Relaxed crystal structures

TlCoF4 (P4/mmm), relaxed in r2SCAN+U:
{"group": "P4/mmm", "cell": {"a": 3.871, "c": 6.234}, "sites": [["Tl", "1d", 0.5, 0.5, 0.5], ["Co", "1a", 0, 0, 0], ["F", "2f", 0, 0.5, 0], ["F", "2g", 0, 0, 0.2952]]}
